Relaxed point defects in PbS (Cmcm)

Each is one defect in a periodic cell, named by the atoms that it adds and removes. Nearby atoms may have rearranged, and its site needn't be the most stable one. Unless it was free, the lattice is the bulk crystal's, which may come from another functional.

K in place of one Pb atom (KPb23S24, charge -1), relaxed in r2SCAN+rVV10:
48
Lattice="0 -11.7337 0 -6.1959 -5.8668 8.5164 -6.1959 -5.8668 -8.5164" pbc="T T T"
K -6.198 -16.378 -7.452
S -6.197 -13.246 -7.417
Pb -8.222 -13.212 -5.358
Pb -4.19 -13.227 -5.365
S -6.201 -10.001 -5.376
S -8.314 -15.88 -5.27
Pb -6.176 -7.358 -5.261
S -4.079 -4.156 -5.264
S -8.243 -19.275 -3.193
Pb -6.209 -16.077 -3.216
S -6.197 -13.4 -3.191
Pb -4.107 -10.257 -3.18
Pb -8.298 -10.235 -3.176
S -4.144 -7.567 -3.202
S -8.255 -15.899 -1.086
Pb -8.284 -13.225 -1.061
Pb -4.109 -13.238 -1.056
S -10.285 -10.058 -1.133
S -2.12 -10.076 -1.14
S -6.2 -10.044 -1.063
Pb -6.198 -7.368 -1.068
S -4.142 -4.177 -1.087
Pb -10.377 -19.125 -1.034
Pb -2.004 -7.413 -1.025
Pb -10.386 -16.098 1.048
Pb -2.013 -4.369 1.045
S -8.262 -19.285 1.07
Pb -6.199 -16.107 1.054
S -10.314 -13.384 1.081
S -6.19 -13.426 1.073
S -2.079 -13.388 1.08
Pb -8.286 -10.227 1.066
Pb -4.119 -10.232 1.067
S -4.127 -7.555 1.076
S -8.25 -15.919 3.186
Pb -8.269 -13.25 3.176
Pb -4.112 -13.24 3.181
S -6.197 -10.054 3.166
Pb -6.204 -7.379 3.202
S -4.145 -4.179 3.185
Pb -6.192 -16.111 5.327
S -6.19 -13.431 5.34
Pb -8.311 -10.276 5.288
Pb -4.092 -10.254 5.284
S -8.241 -19.314 5.351
S -4.15 -7.551 5.353
Pb -6.221 -7.38 7.393
S -6.197 -10.024 7.475

K in place of one Pb atom (KPb23S24, charge +1), relaxed in r2SCAN+rVV10:
48
Lattice="0 -11.7337 0 -6.1959 -5.8668 8.5164 -6.1959 -5.8668 -8.5164" pbc="T T T"
K -6.417 -16.769 -7.63
S -5.74 -13.881 -6.99
S -4.639 -15.255 -5.84
S -6.179 -10.097 -5.399
S -8.285 -15.948 -5.264
Pb -8.133 -13.287 -5.277
Pb -6.256 -7.463 -5.275
Pb -3.861 -12.735 -5.095
Pb -6.203 -16.005 -3.257
S -8.267 -19.277 -3.16
S -6.156 -13.323 -3.152
Pb -8.334 -10.254 -3.174
S -4.106 -7.448 -3.134
Pb -4.276 -10.123 -3.04
S -2.191 -10.074 -1.188
S -8.203 -15.884 -1.143
Pb -8.216 -13.182 -1.058
S -10.305 -10.087 -1.142
Pb -2.131 -7.447 -1.141
S -4.1 -4.175 -1.057
Pb -10.336 -19.16 -1.026
Pb -4.069 -13.235 -1.01
S -6.269 -9.963 -0.998
Pb -6.234 -7.258 -1.011
Pb -10.265 -16.025 1.033
S -10.323 -13.358 1.04
S -8.261 -19.157 1.086
Pb -6.199 -16.09 1.063
S -2.065 -13.5 1.085
S -6.192 -13.403 1.076
Pb -4.19 -10.226 1.102
Pb -8.363 -10.103 1.053
S -4.113 -7.555 1.073
Pb -2.126 -4.458 1.087
S -8.289 -15.892 3.162
Pb -4.124 -13.271 3.171
Pb -8.206 -13.199 3.15
S -6.211 -10.036 3.185
Pb -6.067 -7.361 3.199
S -4.142 -4.217 3.188
Pb -4.04 -10.342 5.241
Pb -6.236 -16.133 5.34
S -6.232 -13.456 5.295
S -4.076 -7.608 5.313
S -8.202 -19.328 5.373
Pb -8.185 -10.258 5.392
Pb -6.086 -7.555 7.329
S -6.257 -10.208 7.359

K in place of one Pb atom (KPb23S24, charge +1), relaxed in HSE06:
48
Lattice="0 -11.7337 0 -6.1959 -5.8668 8.5164 -6.1959 -5.8668 -8.5164" pbc="T T T"
K -6.423 -16.762 -7.633
S -5.735 -13.868 -6.985
S -4.643 -15.232 -5.841
S -6.179 -10.098 -5.401
Pb -8.127 -13.3 -5.272
Pb -6.255 -7.489 -5.269
S -8.294 -15.934 -5.243
Pb -3.853 -12.739 -5.097
S -8.26 -19.284 -3.158
Pb -6.215 -15.993 -3.237
S -6.153 -13.334 -3.157
Pb -8.334 -10.24 -3.177
S -4.112 -7.464 -3.133
Pb -4.272 -10.121 -3.043
S -10.292 -10.075 -1.165
S -2.198 -10.073 -1.201
Pb -2.153 -7.458 -1.164
S -8.203 -15.879 -1.141
Pb -8.215 -13.202 -1.064
S -4.098 -4.168 -1.053
Pb -10.328 -19.167 -1.035
Pb -4.065 -13.253 -1.004
S -6.265 -9.96 -1.003
Pb -6.227 -7.276 -1.009
Pb -10.267 -16.004 1.049
S -10.326 -13.365 1.032
Pb -8.363 -10.081 1.039
S -8.264 -19.161 1.086
Pb -6.199 -16.082 1.066
S -2.063 -13.499 1.099
S -6.196 -13.412 1.079
Pb -4.193 -10.215 1.109
S -4.109 -7.565 1.075
Pb -2.124 -4.432 1.093
S -8.29 -15.896 3.146
Pb -4.123 -13.279 3.175
Pb -8.208 -13.228 3.153
S -6.213 -10.029 3.181
Pb -6.055 -7.374 3.189
S -4.141 -4.207 3.183
Pb -4.046 -10.327 5.247
Pb -6.246 -16.114 5.332
S -6.238 -13.461 5.296
S -4.08 -7.614 5.311
S -8.205 -19.333 5.373
Pb -8.172 -10.256 5.418
Pb -6.079 -7.566 7.32
S -6.259 -10.196 7.365

K in place of one Pb atom (KPb23S24, charge -1), relaxed in HSE06:
48
Lattice="0 -11.7337 0 -6.1959 -5.8668 8.5164 -6.1959 -5.8668 -8.5164" pbc="T T T"
K -6.199 -16.364 -7.453
S -6.199 -13.238 -7.416
Pb -8.219 -13.222 -5.369
Pb -4.197 -13.233 -5.378
S -6.2 -10.01 -5.384
S -8.332 -15.87 -5.257
S -4.057 -4.143 -5.25
Pb -6.173 -7.384 -5.247
S -8.239 -19.284 -3.189
Pb -6.209 -16.065 -3.21
S -6.2 -13.409 -3.196
Pb -8.296 -10.223 -3.177
Pb -4.105 -10.243 -3.181
S -4.147 -7.575 -3.198
S -2.136 -10.064 -1.154
S -8.256 -15.89 -1.086
Pb -8.289 -13.237 -1.066
Pb -4.109 -13.25 -1.06
S -10.27 -10.047 -1.147
S -6.198 -10.035 -1.07
Pb -6.196 -7.379 -1.072
S -4.142 -4.168 -1.087
Pb -10.38 -19.132 -1.031
Pb -2.003 -7.419 -1.02
S -8.257 -19.292 1.075
Pb -10.386 -16.082 1.053
Pb -6.2 -16.093 1.059
S -10.311 -13.399 1.082
S -6.193 -13.435 1.077
S -2.08 -13.403 1.081
Pb -8.282 -10.217 1.064
Pb -4.119 -10.219 1.069
S -4.131 -7.562 1.078
Pb -2.011 -4.352 1.051
S -8.249 -15.91 3.184
Pb -8.274 -13.26 3.174
Pb -4.11 -13.254 3.178
S -6.198 -10.047 3.168
Pb -6.202 -7.392 3.199
S -4.146 -4.171 3.183
Pb -6.192 -16.096 5.325
Pb -8.309 -10.262 5.295
Pb -4.094 -10.238 5.289
S -8.241 -19.322 5.351
S -6.192 -13.436 5.351
S -4.15 -7.558 5.353
Pb -6.22 -7.407 7.371
S -6.196 -10.032 7.483
